Relaxed surfaces of Pd15PtSn4 (P4/mmm)

Miller indices refer to the conventional cell with roughly a = 4.0 Å, c = 20.0 Å. A slab's termination, or an adsorbate's site, needn't be the most stable one. Unless it was free, the lattice is the bulk crystal's, which may come from another functional.

A (115) slab (60 Pd, 4 Pt and 16 Sn atoms), relaxed in RPBE:
80
Lattice="5.7602 0 0 2.8801 24.7222 0 0 0 21.4083" pbc="T T F"
Pd 2.88 1.475 7.22
Sn 5.76 1.499 7.201
Pd 1.443 3.968 7.222
Pd 4.317 3.968 7.222
Sn 2.88 6.479 7.202
Pd 5.76 6.468 7.224
Pd 1.438 8.971 7.21
Pd 4.322 8.971 7.21
Pd 2.88 11.479 7.215
Sn 5.76 11.469 7.192
Pd 4.326 13.979 7.187
Pd 7.194 13.979 7.187
Sn 2.88 16.483 7.177
Pd 5.76 16.48 7.176
Pd 4.335 18.932 7.238
Pd 7.186 18.932 7.238
Pd 4.325 23.73 7.226
Pd 7.195 23.73 7.226
Pd 2.88 21.324 7.313
Pt 5.76 21.326 7.354
Pd 2.88 4.821 9.543
Sn 5.76 4.816 9.501
Pd 1.436 7.324 9.545
Pd 4.324 7.324 9.545
Sn 2.88 9.815 9.486
Pd 5.76 9.819 9.53
Pd 1.438 12.332 9.534
Pd 4.322 12.332 9.534
Pd 2.88 14.786 9.475
Sn 5.76 14.826 9.481
Pd 4.316 17.253 9.499
Pd 7.204 17.253 9.499
Sn 5.76 24.542 9.488
Pd 2.88 24.576 9.537
Pd 1.447 2.325 9.562
Pd 4.313 2.325 9.562
Pt 2.88 19.686 9.558
Pd 5.76 19.681 9.612
Pd 4.318 22.131 9.635
Pd 7.203 22.131 9.635
Pd 1.447 10.654 11.846
Pd 4.313 10.654 11.846
Pd 4.323 15.57 11.774
Pd 7.198 15.57 11.774
Pd 2.88 18.02 11.796
Pd 1.438 0.647 11.875
Pd 4.322 0.647 11.875
Sn 2.88 3.164 11.923
Pd 5.76 3.16 11.878
Pd 1.436 5.655 11.863
Pd 4.324 5.655 11.863
Pd 2.88 8.158 11.866
Sn 5.76 8.163 11.907
Pd 5.76 13.126 11.872
Sn 2.88 13.16 11.92
Pt 5.76 18.015 11.851
Pd 4.324 20.448 11.909
Pd 7.196 20.448 11.909
Sn 2.88 22.875 11.927
Pd 5.76 22.915 11.933
Pt 2.88 16.375 14.055
Pd 5.76 16.377 14.096
Pd 2.88 1.5 14.193
Sn 5.76 1.51 14.216
Pd 1.438 4.008 14.199
Pd 4.322 4.008 14.199
Sn 2.88 6.5 14.206
Pd 5.76 6.511 14.185
Pd 1.443 9.01 14.186
Pd 4.317 9.01 14.186
Pd 2.88 11.504 14.188
Sn 5.76 11.48 14.208
Pd 4.315 13.971 14.182
Pd 7.205 13.971 14.182
Pd 4.306 18.769 14.17
Pd 7.215 18.769 14.17
Pd 2.88 21.222 14.232
Sn 5.76 21.218 14.232
Pd 4.314 23.722 14.222
Pd 7.206 23.722 14.222

A (115) slab with H added as an adsorbate (1 H, 60 Pd, 4 Pt and 16 Sn atoms), relaxed in RPBE with the first 40 atoms held:
81
Lattice="5.7602 0 0 2.8801 24.7222 0 0 0 21.4083" pbc="T T F"
Sn 5.76 11.469 5.942
Pd 4.326 13.979 5.937
Pd 7.194 13.979 5.937
Sn 2.88 16.483 5.927
Pd 5.76 16.48 5.926
Pd 2.88 1.475 5.97
Sn 5.76 1.499 5.951
Pd 1.443 3.968 5.972
Pd 4.317 3.968 5.972
Sn 2.88 6.479 5.952
Pd 5.76 6.468 5.974
Pd 1.438 8.971 5.96
Pd 4.322 8.971 5.96
Pd 2.88 11.479 5.965
Pd 4.335 18.932 5.988
Pd 7.186 18.932 5.988
Pd 4.325 23.73 5.976
Pd 7.195 23.73 5.976
Pd 2.88 21.324 6.063
Pt 5.76 21.326 6.104
Sn 2.88 9.815 8.236
Pd 2.88 14.786 8.225
Sn 5.76 14.826 8.231
Pd 4.316 17.253 8.249
Pd 7.204 17.253 8.249
Sn 5.76 24.542 8.238
Pd 1.447 2.325 8.312
Pd 4.313 2.325 8.312
Pd 2.88 4.821 8.293
Sn 5.76 4.816 8.251
Pd 1.436 7.324 8.295
Pd 4.324 7.324 8.295
Pd 5.76 9.819 8.28
Pd 1.438 12.332 8.284
Pd 4.322 12.332 8.284
Pt 2.88 19.686 8.308
Pd 2.88 24.576 8.287
Pd 5.76 19.681 8.362
Pd 4.318 22.131 8.385
Pd 7.203 22.131 8.385
Pd 4.331 15.576 10.537
Pd 7.204 15.575 10.539
Pd 1.439 0.646 10.622
Pd 4.323 0.644 10.621
Pd 5.76 3.157 10.625
Pd 1.437 5.651 10.612
Pd 4.324 5.652 10.612
Pd 2.88 8.155 10.613
Pd 1.447 10.648 10.594
Pd 4.315 10.649 10.595
Pd 5.767 13.128 10.613
Pd 2.885 18.023 10.558
Pt 5.768 18.016 10.604
Sn 2.881 3.158 10.67
Sn 5.761 8.156 10.655
Sn 2.886 13.151 10.665
Pd 4.33 20.439 10.664
Pd 7.199 20.451 10.659
Sn 2.883 22.876 10.676
Pd 5.759 22.911 10.686
Pt 2.851 16.342 12.838
Pd 2.882 1.496 12.94
Pd 1.439 3.998 12.946
Pd 4.322 3.999 12.946
Pd 5.761 6.495 12.935
Pd 1.441 8.991 12.934
Pd 4.318 8.991 12.932
Pd 2.876 11.474 12.939
Pd 4.328 13.922 12.929
Pd 7.216 13.933 12.929
Pd 5.792 16.354 12.886
Pd 4.323 18.79 12.943
Pd 7.214 18.788 12.918
Sn 5.761 1.503 12.966
Sn 2.88 6.489 12.954
Sn 5.759 11.46 12.954
Pd 2.885 21.234 12.978
Sn 5.764 21.22 12.991
Pd 4.317 23.725 12.973
Pd 7.207 23.724 12.97
H 4.188 16.989 13.702

A (115) slab with H added as an adsorbate (1 H, 60 Pd, 4 Pt and 16 Sn atoms), relaxed in RPBE with the first 40 atoms held:
81
Lattice="5.7602 0 0 2.8801 24.7222 0 0 0 21.4083" pbc="T T F"
Sn 5.76 11.469 5.942
Pd 4.326 13.979 5.937
Pd 7.194 13.979 5.937
Sn 2.88 16.483 5.927
Pd 5.76 16.48 5.926
Pd 2.88 1.475 5.97
Sn 5.76 1.499 5.951
Pd 1.443 3.968 5.972
Pd 4.317 3.968 5.972
Sn 2.88 6.479 5.952
Pd 5.76 6.468 5.974
Pd 1.438 8.971 5.96
Pd 4.322 8.971 5.96
Pd 2.88 11.479 5.965
Pd 4.335 18.932 5.988
Pd 7.186 18.932 5.988
Pd 4.325 23.73 5.976
Pd 7.195 23.73 5.976
Pd 2.88 21.324 6.063
Pt 5.76 21.326 6.104
Sn 2.88 9.815 8.236
Pd 2.88 14.786 8.225
Sn 5.76 14.826 8.231
Pd 4.316 17.253 8.249
Pd 7.204 17.253 8.249
Sn 5.76 24.542 8.238
Pd 1.447 2.325 8.312
Pd 4.313 2.325 8.312
Pd 2.88 4.821 8.293
Sn 5.76 4.816 8.251
Pd 1.436 7.324 8.295
Pd 4.324 7.324 8.295
Pd 5.76 9.819 8.28
Pd 1.438 12.332 8.284
Pd 4.322 12.332 8.284
Pt 2.88 19.686 8.308
Pd 2.88 24.576 8.287
Pd 5.76 19.681 8.362
Pd 4.318 22.131 8.385
Pd 7.203 22.131 8.385
Pd 4.323 15.572 10.529
Pd 7.198 15.572 10.529
Pd 1.438 0.648 10.621
Pd 4.322 0.648 10.621
Pd 5.76 3.16 10.624
Pd 1.437 5.654 10.611
Pd 4.323 5.654 10.611
Pd 2.88 8.156 10.613
Pd 1.446 10.649 10.594
Pd 4.314 10.649 10.594
Pd 5.76 13.124 10.616
Pd 2.88 18.023 10.554
Pt 5.76 18.021 10.6
Sn 2.88 3.162 10.668
Sn 5.76 8.159 10.654
Sn 2.88 13.151 10.661
Pd 4.327 20.447 10.665
Pd 7.193 20.447 10.665
Sn 2.88 22.878 10.674
Pd 5.76 22.915 10.686
Pt 2.88 16.344 12.847
Pd 5.76 16.355 12.837
Pd 2.88 1.502 12.938
Pd 1.439 4.003 12.945
Pd 4.321 4.003 12.945
Pd 5.76 6.5 12.933
Pd 1.441 8.996 12.931
Pd 4.319 8.996 12.931
Pd 2.88 11.484 12.935
Pd 4.316 13.946 12.924
Pd 7.204 13.946 12.924
Pd 4.327 18.788 12.949
Pd 7.194 18.788 12.949
Sn 5.76 1.51 12.966
Sn 2.88 6.494 12.954
Sn 5.76 11.463 12.958
Pd 2.88 21.245 12.975
Sn 5.76 21.232 12.99
Pd 4.315 23.732 12.97
Pd 7.205 23.732 12.97
H 2.88 17.78 13.77

A (115) slab with H added as an adsorbate (1 H, 60 Pd, 4 Pt and 16 Sn atoms), relaxed in RPBE with the first 40 atoms held:
81
Lattice="5.7602 0 0 2.8801 24.7222 0 0 0 21.4083" pbc="T T F"
Sn 5.76 11.469 5.942
Pd 4.326 13.979 5.937
Pd 7.194 13.979 5.937
Sn 2.88 16.483 5.927
Pd 5.76 16.48 5.926
Pd 2.88 1.475 5.97
Sn 5.76 1.499 5.951
Pd 1.443 3.968 5.972
Pd 4.317 3.968 5.972
Sn 2.88 6.479 5.952
Pd 5.76 6.468 5.974
Pd 1.438 8.971 5.96
Pd 4.322 8.971 5.96
Pd 2.88 11.479 5.965
Pd 4.335 18.932 5.988
Pd 7.186 18.932 5.988
Pd 4.325 23.73 5.976
Pd 7.195 23.73 5.976
Pd 2.88 21.324 6.063
Pt 5.76 21.326 6.104
Sn 2.88 9.815 8.236
Pd 2.88 14.786 8.225
Sn 5.76 14.826 8.231
Pd 4.316 17.253 8.249
Pd 7.204 17.253 8.249
Sn 5.76 24.542 8.238
Pd 1.447 2.325 8.312
Pd 4.313 2.325 8.312
Pd 2.88 4.821 8.293
Sn 5.76 4.816 8.251
Pd 1.436 7.324 8.295
Pd 4.324 7.324 8.295
Pd 5.76 9.819 8.28
Pd 1.438 12.332 8.284
Pd 4.322 12.332 8.284
Pt 2.88 19.686 8.308
Pd 2.88 24.576 8.287
Pd 5.76 19.681 8.362
Pd 4.318 22.131 8.385
Pd 7.203 22.131 8.385
Pd 4.324 15.556 10.529
Pd 7.196 15.556 10.529
Pd 2.88 18.019 10.542
Pd 1.437 0.645 10.622
Pd 4.323 0.645 10.622
Pd 5.76 3.159 10.624
Pd 1.437 5.655 10.612
Pd 4.323 5.655 10.612
Pd 2.88 8.162 10.612
Pd 1.45 10.657 10.598
Pd 4.31 10.657 10.598
Pd 5.76 13.126 10.633
Pt 5.76 18.006 10.6
Sn 2.88 3.16 10.67
Sn 5.76 8.162 10.655
Sn 2.88 13.15 10.686
Pd 4.324 20.446 10.661
Pd 7.196 20.446 10.661
Sn 2.88 22.873 10.678
Pd 5.76 22.911 10.685
Pt 2.88 16.394 12.791
Pd 5.76 16.351 12.841
Pd 2.88 1.491 12.939
Pd 1.44 3.998 12.944
Pd 4.321 3.998 12.944
Pd 5.76 6.498 12.934
Pd 1.445 8.999 12.929
Pd 4.316 8.999 12.929
Pd 4.31 18.766 12.918
Pd 7.21 18.766 12.918
Sn 5.76 1.503 12.966
Sn 2.88 6.494 12.953
Pd 2.88 11.499 12.998
Sn 5.76 11.468 12.958
Pd 4.304 13.96 13.003
Pd 7.216 13.96 13.003
Pd 2.88 21.219 12.983
Sn 5.76 21.215 12.988
Pd 4.314 23.717 12.97
Pd 7.207 23.717 12.97
H 2.88 13.165 13.852

A (115) slab with S added as an adsorbate (60 Pd, 4 Pt, 1 S and 16 Sn atoms), relaxed in RPBE with the first 40 atoms held:
81
Lattice="5.7602 0 0 2.8801 24.7222 0 0 0 21.4083" pbc="T T F"
Sn 5.76 11.469 5.942
Pd 4.326 13.979 5.937
Pd 7.194 13.979 5.937
Sn 2.88 16.483 5.927
Pd 5.76 16.48 5.926
Pd 2.88 1.475 5.97
Sn 5.76 1.499 5.951
Pd 1.443 3.968 5.972
Pd 4.317 3.968 5.972
Sn 2.88 6.479 5.952
Pd 5.76 6.468 5.974
Pd 1.438 8.971 5.96
Pd 4.322 8.971 5.96
Pd 2.88 11.479 5.965
Pd 4.335 18.932 5.988
Pd 7.186 18.932 5.988
Pd 4.325 23.73 5.976
Pd 7.195 23.73 5.976
Pd 2.88 21.324 6.063
Pt 5.76 21.326 6.104
Sn 2.88 9.815 8.236
Pd 2.88 14.786 8.225
Sn 5.76 14.826 8.231
Pd 4.316 17.253 8.249
Pd 7.204 17.253 8.249
Sn 5.76 24.542 8.238
Pd 1.447 2.325 8.312
Pd 4.313 2.325 8.312
Pd 2.88 4.821 8.293
Sn 5.76 4.816 8.251
Pd 1.436 7.324 8.295
Pd 4.324 7.324 8.295
Pd 5.76 9.819 8.28
Pd 1.438 12.332 8.284
Pd 4.322 12.332 8.284
Pt 2.88 19.686 8.308
Pd 2.88 24.576 8.287
Pd 5.76 19.681 8.362
Pd 4.318 22.131 8.385
Pd 7.203 22.131 8.385
Pd 4.338 15.579 10.542
Pd 4.327 0.649 10.619
Pd 1.445 0.655 10.62
Pd 5.762 3.161 10.625
Pd 1.441 5.653 10.611
Pd 4.328 5.654 10.61
Pd 2.887 8.153 10.611
Pd 1.454 10.645 10.593
Pd 4.324 10.649 10.595
Pd 5.781 13.134 10.598
Pd 7.215 15.603 10.571
Pd 2.888 18.023 10.571
Pt 5.785 18.03 10.6
Sn 2.884 3.165 10.668
Sn 5.767 8.154 10.652
Sn 2.898 13.151 10.656
Pd 4.347 20.423 10.673
Pd 7.217 20.463 10.662
Sn 2.891 22.893 10.673
Pd 5.758 22.916 10.689
Pd 2.893 1.517 12.937
Pd 1.443 4.003 12.948
Pd 4.327 4.009 12.948
Pd 5.767 6.493 12.935
Pd 1.451 8.977 12.934
Pd 4.327 8.979 12.93
Pd 2.881 11.45 12.935
Pd 4.356 13.868 12.929
Pd 7.218 13.891 12.912
Pt 2.821 16.289 12.877
Pd 5.818 16.338 12.907
Pd 7.21 18.837 12.925
Sn 5.768 1.518 12.971
Sn 2.884 6.485 12.957
Sn 5.766 11.433 12.956
Pd 4.329 18.835 12.961
Pd 2.911 21.284 12.966
Sn 5.792 21.266 12.998
Pd 4.331 23.762 12.977
Pd 7.214 23.753 12.972
S 4.251 17.058 14.413
